Relaxed structures: I-4 Cu2ZnSnSe4(001) on I41/amd In2S3(001)

2 cells of Cu2ZnSnSe4(001) on 1 of In2S3(001), with [110] along [010]; the film is strained by −4.8% and −4.8% in the plane and +6.2% along its normal. The learned potential PET-MAD placed the film on the substrate, for up to three pairs of terminations. DFT then relaxed up to 6 Å on each side of the interface, with the rest of the substrate held and the rest of the film rigid, and the same atoms of each slab alone.

The interface (16 Cu, 24 In, 36 S, 32 Se, 8 Sn and 8 Zn atoms), relaxed in r2SCAN+rVV10:
124
Lattice="7.6427 0 0 0 7.6427 0 0 0 60.48" pbc="T T F"
S 2.119 3.824 7.333
S 5.523 3.818 7.335
S 5.576 0 7.772
S 2.061 7.64 7.771
In 3.817 1.911 7.898
In 3.82 5.731 7.895
In -0.001 3.821 8.664
In 1.831 0 10.31
In 5.814 0.002 10.31
S 0.002 1.899 10.316
S 7.642 5.744 10.314
S 3.823 1.803 10.422
S 3.821 5.841 10.421
In 3.821 3.821 11.801
S 1.841 0 12.869
S 5.802 0 12.869
In 0 1.763 13.002
In 0 5.88 13.002
S 1.741 3.821 13.145
S 5.902 3.821 13.145
S 0 2.08 15.623
S 0 5.562 15.623
In 2.058 3.821 15.765
In 5.584 3.821 15.765
S 3.821 1.98 15.898
S 3.821 5.662 15.898
In 0 0 16.967
In 3.821 1.911 18.445
S 1.961 3.821 18.415
S 5.682 3.821 18.415
In 3.821 5.732 18.445
S 1.961 0 18.474
S 5.682 0 18.474
In 0 3.821 19.923
S 3.821 1.841 20.991
S 3.821 5.802 20.991
In 2.058 0 21.124
In 5.584 0 21.124
S 0 1.741 21.267
S 0 5.902 21.267
S 1.741 0 23.745
S 5.902 0 23.745
In 0 2.058 23.887
In 0 5.584 23.887
S 1.841 3.821 24.02
S 5.802 3.821 24.02
In 3.821 0.014 25.129
S 7.636 2.02 26.507
S 0.007 5.606 26.504
In 1.965 3.8 26.556
In 5.679 3.826 26.555
S 3.832 1.941 26.724
S 3.813 5.713 26.7
In 7.631 7.629 27.85
S 1.996 3.829 29.134
S 5.654 3.886 29.138
S 1.921 0.044 29.432
S 5.702 0.016 29.427
In 3.76 5.769 29.435
In 3.878 2.049 29.505
Cu 0.007 3.855 30.218
Zn 7.622 0.02 30.946
Se 3.651 1.311 32.049
Se 0.07 2.127 32.004
Se 3.988 5.13 32.025
Se 7.553 5.564 32.013
Cu 1.892 1.901 33.511
Sn 5.644 1.905 33.505
Sn 1.999 5.663 33.496
Cu 5.718 5.724 33.517
Se 1.878 0.066 35.051
Se 1.94 3.66 35.092
Se 5.662 3.917 35.09
Se 5.793 7.505 35.058
Cu 3.808 3.757 36.538
Zn 7.624 3.767 36.514
Cu 0.021 7.584 36.518
Zn 3.833 7.588 36.502
Se 7.525 1.819 37.963
Se 3.936 1.888 37.97
Se 3.704 5.64 37.963
Se 0.115 5.71 37.97
Sn 1.907 1.852 39.526
Cu 5.734 1.851 39.523
Cu 1.913 5.673 39.523
Sn 5.728 5.673 39.526
Se 5.706 0.06 41.082
Se 5.769 3.645 41.084
Se 1.885 3.881 41.082
Se 1.948 7.467 41.084
Cu 0.007 3.763 42.531
Zn 3.827 3.767 42.537
Zn 0.006 7.589 42.537
Cu 3.828 7.584 42.531
Se 3.704 1.819 43.981
Se 0.115 1.888 43.988
Se 7.525 5.64 43.981
Se 3.936 5.71 43.988
Cu 1.913 1.851 45.541
Sn 5.728 1.852 45.544
Sn 1.907 5.673 45.544
Cu 5.734 5.673 45.541
Se 1.885 0.06 47.1
Se 1.948 3.645 47.102
Se 5.706 3.881 47.1
Se 5.769 7.467 47.102
Cu 3.828 3.763 48.549
Cu 0.007 7.584 48.549
Zn 0.006 3.767 48.555
Zn 3.827 7.589 48.555
Se 7.27 1.819 49.935
Se 0.37 5.712 49.942
Se 3.717 1.899 50.03
Se 3.928 5.63 50.028
Sn 1.608 1.658 51.521
Sn 6.029 5.869 51.527
Cu 5.452 1.925 51.663
Cu 2.193 5.59 51.659
Zn 3.81 3.764 52.925
Cu 3.842 7.609 53.031
Se 1.575 3.711 53.101
Se 6.045 3.817 53.107
Se 6.046 0.149 53.174
Se 1.643 7.378 53.171

The strained slab of I-4 Cu2ZnSnSe4(001) alone (16 Cu, 32 Se, 8 Sn and 8 Zn atoms), relaxed in r2SCAN+rVV10:
64
Lattice="7.6427 0 0 0 7.6427 0 0 0 34.56" pbc="T T F"
Cu 7.63 3.805 6.579
Se 0.213 1.604 6.715
Se 7.435 6.008 6.705
Se 3.935 2.161 6.795
Se 3.708 5.32 6.792
Zn 3.862 7.559 7.018
Cu 5.594 5.794 8.246
Cu 2.058 1.724 8.258
Sn 5.975 2.012 8.38
Sn 1.662 5.514 8.368
Se 1.932 3.504 9.927
Se 5.704 4.024 9.929
Se 1.885 7.612 9.872
Se 5.749 7.55 9.871
Cu 3.815 3.759 11.34
Zn 3.816 7.584 11.344
Cu 7.639 7.579 11.328
Zn 7.641 3.762 11.366
Se 7.519 1.815 12.794
Se 3.93 1.884 12.8
Se 3.697 5.636 12.794
Se 0.108 5.705 12.8
Sn 1.901 1.848 14.356
Cu 5.728 1.847 14.353
Cu 1.907 5.669 14.353
Sn 5.722 5.669 14.356
Se 5.7 0.056 15.912
Se 5.763 3.641 15.914
Se 1.879 3.877 15.912
Se 1.942 7.463 15.914
Cu 0 3.759 17.361
Zn 3.821 3.763 17.367
Zn -0.001 7.584 17.367
Cu 3.822 7.58 17.361
Se 3.697 1.815 18.812
Se 0.108 1.884 18.818
Se 7.519 5.636 18.812
Se 3.93 5.705 18.818
Cu 1.907 1.847 20.371
Sn 5.722 1.848 20.375
Sn 1.901 5.669 20.375
Cu 5.728 5.669 20.371
Se 1.879 0.056 21.93
Se 1.942 3.641 21.932
Se 5.7 3.877 21.93
Se 5.763 7.463 21.932
Zn -0.001 3.763 23.385
Cu 3.822 3.759 23.379
Cu 0 7.58 23.379
Zn 3.821 7.584 23.385
Se 7.264 1.815 24.766
Se 0.363 5.708 24.772
Se 3.711 1.895 24.86
Se 3.922 5.626 24.858
Sn 1.602 1.654 26.351
Sn 6.023 5.865 26.358
Cu 5.446 1.921 26.493
Cu 2.187 5.586 26.489
Zn 3.804 3.76 27.756
Se 1.569 3.707 27.931
Se 6.039 3.813 27.937
Cu 3.836 7.605 27.861
Se 6.04 0.145 28.004
Se 1.637 7.374 28.001

The interface (16 Cu, 24 In, 36 S, 32 Se, 8 Sn and 8 Zn atoms), relaxed in r2SCAN+rVV10:
124
Lattice="7.6427 0 0 0 7.6427 0 0 0 60.48" pbc="T T F"
S 2.119 3.824 6.697
S 5.523 3.818 6.7
S 5.576 0 7.136
S 2.061 7.64 7.135
In 3.817 1.911 7.262
In 3.82 5.731 7.259
In -0.001 3.821 8.028
In 1.831 0 9.674
In 5.814 0.002 9.674
S 0.002 1.899 9.68
S 7.642 5.744 9.678
S 3.823 1.803 9.786
S 3.821 5.841 9.785
In 3.821 3.821 11.165
S 1.841 0 12.234
S 5.802 0 12.234
In 0 1.763 12.366
In 0 5.88 12.366
S 1.741 3.821 12.509
S 5.902 3.821 12.509
S 0 2.08 14.987
S 0 5.562 14.987
In 2.058 3.821 15.13
In 5.584 3.821 15.13
S 3.821 1.98 15.262
S 3.821 5.662 15.262
In 0 0 16.331
S 1.961 0 17.839
S 5.682 0 17.839
In 3.821 1.911 17.809
S 1.961 3.821 17.779
S 5.682 3.821 17.779
In 3.821 5.732 17.809
In 0 3.821 19.287
S 3.821 1.841 20.356
S 3.821 5.802 20.356
In 2.058 0 20.488
In 5.584 0 20.488
S 0 1.741 20.631
S 0 5.902 20.631
S 1.741 0 23.109
S 5.902 0 23.109
In 0 2.058 23.252
In 0 5.584 23.252
S 1.841 3.821 23.384
S 5.802 3.821 23.384
In 3.821 0 24.526
S 7.637 1.998 25.902
In 1.911 3.812 25.898
In 5.732 3.83 25.898
S 0.006 5.644 25.903
S 3.828 2.003 26.057
S 3.815 5.639 26.056
In 0 -0.001 27.4
S 2.036 3.804 28.537
S 5.607 3.838 28.537
S 2.002 0.021 28.78
In 3.859 1.814 28.798
In 3.784 5.829 28.796
S 5.64 7.621 28.78
Sn 0 3.822 30.103
Se 0.075 1.633 31.331
Se 7.567 6.013 31.33
Se 3.812 1.617 31.446
Se 3.831 6.003 31.445
Cu 3.802 3.81 31.918
Zn 5.801 1.827 32.801
Cu 1.882 2.062 32.794
Cu 5.763 5.583 32.793
Zn 1.84 5.816 32.801
Se 2.015 0.124 34.283
Se 5.878 3.769 34.307
Se 1.763 3.874 34.309
Se 5.627 7.519 34.284
Sn 3.822 3.82 35.842
Sn 0 7.641 35.843
Cu 3.821 7.642 35.827
Cu 7.64 3.821 35.882
Se 3.854 1.791 37.404
Se 7.612 2.027 37.402
Se 0.033 5.613 37.404
Se 3.791 5.848 37.402
Zn 1.911 1.913 38.858
Cu 5.734 1.909 38.852
Cu 1.912 5.73 38.852
Zn 5.733 5.735 38.858
Se 5.842 0.034 40.308
Se 5.61 3.786 40.302
Se 2.02 3.856 40.308
Se 1.788 7.608 40.302
Cu 3.819 3.819 41.861
Sn 7.634 3.819 41.865
Sn 3.813 7.641 41.865
Cu 7.64 7.64 41.861
Se 0.033 1.791 43.422
Se 3.791 2.027 43.42
Se 3.854 5.613 43.422
Se 7.612 5.848 43.42
Cu 1.912 1.909 44.87
Zn 5.733 1.913 44.876
Zn 1.911 5.735 44.876
Cu 5.734 5.73 44.87
Se 2.02 0.034 46.326
Se 1.788 3.786 46.32
Se 5.842 3.856 46.326
Se 5.61 7.608 46.32
Sn 3.813 3.819 47.883
Cu 7.64 3.819 47.879
Cu 3.819 7.64 47.879
Sn 7.634 7.641 47.883
Se 3.961 1.783 49.372
Se 3.669 5.869 49.355
Se 0.06 2.048 49.534
Se 7.59 5.579 49.496
Zn 2.099 1.825 50.931
Cu 5.747 2.076 50.932
Cu 1.935 5.553 50.94
Zn 5.48 5.732 50.909
Cu 7.62 6.749 51.676
Se 5.702 0.141 52.398
Se 2.492 3.75 52.379
Se 4.933 3.859 52.418
Se 1.999 7.579 52.468
Sn 3.961 6.368 53.803

The strained slab of I-4 Cu2ZnSnSe4(001) alone (16 Cu, 32 Se, 8 Sn and 8 Zn atoms), relaxed in r2SCAN+rVV10:
64
Lattice="7.6427 0 0 0 7.6427 0 0 0 38.4" pbc="T T F"
Sn 1.234 3.722 7.936
Se 0.101 1.517 8.53
Se 3.782 1.592 8.54
Cu 3.741 3.852 8.517
Se 3.697 6.099 8.459
Se 7.506 5.749 8.68
Zn 5.74 1.866 9.866
Cu 5.412 5.47 9.919
Zn 1.866 6.062 10.04
Cu 1.935 2.056 10.05
Se 5.601 7.484 11.382
Se 5.875 3.741 11.482
Se 1.793 3.968 11.489
Se 2.031 0.226 11.605
Cu 0.021 3.817 13.044
Sn 3.823 3.81 13.016
Cu 3.912 7.633 13.025
Sn 7.569 7.63 13.02
Se 3.851 1.788 14.593
Se 7.609 2.024 14.591
Se 0.03 5.61 14.593
Se 3.788 5.845 14.591
Zn 1.909 1.91 16.046
Cu 5.731 1.906 16.04
Cu 1.91 5.727 16.04
Zn 5.73 5.731 16.046
Se 5.839 0.031 17.497
Se 5.607 3.783 17.491
Se 2.018 3.852 17.497
Se 1.785 7.604 17.491
Cu 3.816 3.816 19.05
Sn 7.631 3.816 19.054
Sn 3.81 7.638 19.054
Cu 7.637 7.637 19.05
Se 0.03 1.788 20.611
Se 3.788 2.024 20.609
Se 3.851 5.61 20.611
Se 7.609 5.845 20.609
Cu 1.91 1.906 22.058
Zn 5.73 1.91 22.064
Zn 1.909 5.731 22.064
Cu 5.731 5.727 22.058
Se 2.018 0.031 23.515
Se 1.785 3.783 23.509
Se 5.839 3.852 23.515
Se 5.607 7.604 23.509
Sn 3.81 3.816 25.072
Cu 7.637 3.816 25.068
Cu 3.816 7.637 25.068
Sn 7.631 7.638 25.072
Se 3.666 5.866 26.544
Se 3.958 1.779 26.561
Se 0.057 2.045 26.723
Se 7.587 5.576 26.685
Zn 2.096 1.822 28.12
Cu 5.744 2.073 28.121
Cu 1.932 5.55 28.129
Zn 5.477 5.729 28.098
Cu 7.618 6.746 28.865
Se 5.699 0.138 29.587
Se 2.489 3.747 29.568
Se 4.93 3.856 29.607
Se 1.996 7.576 29.657
Sn 3.958 6.365 30.991
